Relaxed point defects in Mg2TeSe (R3m)

Each is one defect in a periodic cell, named by the atoms that it adds and removes. Nearby atoms may have rearranged, and its site needn't be the most stable one. Unless it was free, the lattice is the bulk crystal's, which may come from another functional.

One interstitial Au atom (AuMg24Se12Te12, charge -1), relaxed in r2SCAN+rVV10:
49
Lattice="-8.7358 2.5218 -7.1566 -2.1839 -8.8263 -7.1566 -10.9197 1.2609 7.1566" pbc="T T T"
Mg -10.854 -6.265 -14.207
Se -10.718 -6.187 -11.637
Mg -10.86 -3.725 -10.959
Te -4.357 -7.458 -8.353
Te -8.64 -0.04 -8.355
Te -15.279 -3.767 -8.158
Te -6.564 -3.785 -8.204
Te -10.908 -3.74 -8.185
Mg -13.078 -5.117 -7.241
Mg -17.477 -5.042 -7.171
Mg -8.744 -5.046 -7.144
Mg -4.385 -5.042 -7.123
Mg -15.288 -1.258 -7.077
Mg -6.561 -1.27 -7.123
Mg -10.926 -1.279 -6.99
Au -10.891 1.281 -6.952
Se -13.097 -5.1 -4.668
Se -4.365 -5.072 -4.572
Se -17.44 -5.024 -4.615
Se -8.723 -5.034 -4.582
Se -19.624 -1.241 -4.615
Se -6.577 -1.24 -4.572
Se -15.285 -1.257 -4.521
Se -10.943 -1.475 -4.429
Mg -10.926 1.26 -4.357
Se -13.304 2.611 -4.428
Mg -15.276 -6.318 -3.934
Mg -10.911 -6.298 -3.886
Mg -4.39 -2.533 -3.914
Mg -6.578 -6.272 -3.777
Mg -13.137 -2.626 -3.803
Mg -8.722 -2.557 -3.777
Mg -17.472 -2.52 -3.835
Mg -15.398 1.286 -3.802
Mg -6.474 1.287 -3.801
Te -10.909 1.272 -1.322
Te -4.463 -2.576 -1.169
Te -10.906 -6.296 -1.107
Te -13.123 -2.528 -1.024
Te -8.72 -2.518 -1.003
Te -15.303 1.247 -1.023
Te -6.515 1.251 -1.027
Mg -13.019 0.048 -0.094
Mg -8.793 0.062 -0.086
Mg -10.921 -3.788 -0.015
Mg -4.391 0.006 0.167
Se -13.118 -0.007 2.487
Se -8.785 0.036 2.487
Mg -10.927 -1.241 3.222

One interstitial Au atom (AuMg48Se24Te24, charge +1), loosely relaxed in r2SCAN+rVV10:
97
Lattice="4.3679 -12.609 -7.1566 8.7358 -10.0872 7.1566 -10.9197 -11.3481 0" pbc="T T T"
Mg -6.466 -23.911 -7.129
Se -2.181 -23.95 -4.555
Se -4.364 -20.176 -4.556
Se -0.003 -20.178 -4.555
Se 2.185 -16.402 -4.577
Se -0.007 -12.605 -4.576
Se 4.377 -12.607 -4.582
Se -2.191 -16.396 -4.482
Se 6.567 -16.387 -4.474
Se 2.193 -8.818 -4.474
Mg 2.184 -13.873 -3.864
Mg -4.356 -25.194 -3.802
Mg 0.005 -25.212 -3.819
Mg -6.53 -21.443 -3.8
Mg -2.182 -21.435 -3.809
Mg 2.179 -21.438 -3.819
Mg -4.386 -17.666 -3.781
Mg 0.009 -17.67 -3.801
Mg 4.363 -17.665 -3.809
Mg -2.192 -13.856 -3.797
Mg -0.014 -10.089 -3.804
Te 6.515 -21.418 -1.075
Te 10.901 -21.249 -1.085
Te 2.189 -13.87 -1.077
Te -2.189 -6.347 -1.075
Te 0.149 -2.637 -1.089
Te 2.209 -28.993 -1.037
Te 0.003 -25.219 -1.039
Te 4.38 -25.208 -1.03
Te -2.184 -21.433 -1.028
Te 2.186 -21.426 -1.039
Te -4.372 -17.65 -1.012
Te 4.373 -17.653 -1.036
Te 8.75 -17.675 -1.019
Te 0.016 -17.645 -1.028
Te -6.537 -13.86 -1.033
Te -2.169 -13.862 -1.023
Te 6.548 -13.862 -1.024
Te -4.36 -10.092 -1.032
Te 0.002 -10.088 -1.031
Te 4.37 -10.097 -1.023
Te 2.17 -6.285 -1.018
Mg 4.381 -30.263 0.042
Mg 2.184 -26.462 0.037
Mg 0.009 -22.692 0.014
Mg 4.353 -22.685 0.043
Mg 8.65 -22.644 0.036
Mg -2.169 -18.906 0.018
Mg 2.194 -18.91 0.038
Mg 6.546 -18.912 0.036
Mg -4.344 -15.126 0.041
Mg 0.019 -15.123 0.031
Mg 4.357 -15.13 0.014
Mg 8.736 -15.132 0.008
Mg 2.179 -11.363 0.018
Mg -6.536 -11.341 0.044
Mg -2.178 -11.344 0.047
Mg 6.558 -11.343 0.037
Mg -4.37 -7.581 0.044
Mg -0.004 -7.574 0.036
Mg 4.361 -7.569 0.018
Mg -2.182 -3.886 0.035
Mg 0.032 -30.093 0.168
Mg 6.422 -26.552 0.159
Mg -8.576 -15.189 0.169
Se 2.188 -26.479 2.601
Se 0.018 -22.692 2.581
Se 4.368 -22.694 2.604
Se -2.169 -18.9 2.585
Se 2.195 -18.906 2.602
Se 6.552 -18.924 2.594
Se -4.359 -15.125 2.604
Se 0.01 -15.126 2.599
Se 4.367 -15.137 2.58
Se 8.739 -15.146 2.573
Se -2.181 -11.347 2.609
Se 2.175 -11.348 2.583
Se 6.556 -11.344 2.63
Se -0.011 -7.563 2.593
Se 4.355 -7.556 2.581
Mg -2.148 -23.977 3.246
Mg -4.366 -20.131 3.248
Mg 2.192 -23.959 3.334
Mg 0.013 -20.168 3.297
Mg 4.369 -20.174 3.343
Mg -2.174 -16.379 3.326
Mg 2.184 -16.388 3.332
Mg 6.549 -16.403 3.301
Mg -0.003 -12.611 3.334
Mg 4.34 -12.624 3.265
Mg 2.17 -8.824 3.302
Mg 0.007 -27.714 3.361
Mg -6.519 -16.395 3.358
Te 0.036 -20.16 6.081
Te 2.197 -16.386 6.125
Te 4.24 -12.682 6.088
Au 6.598 -11.323 6.238
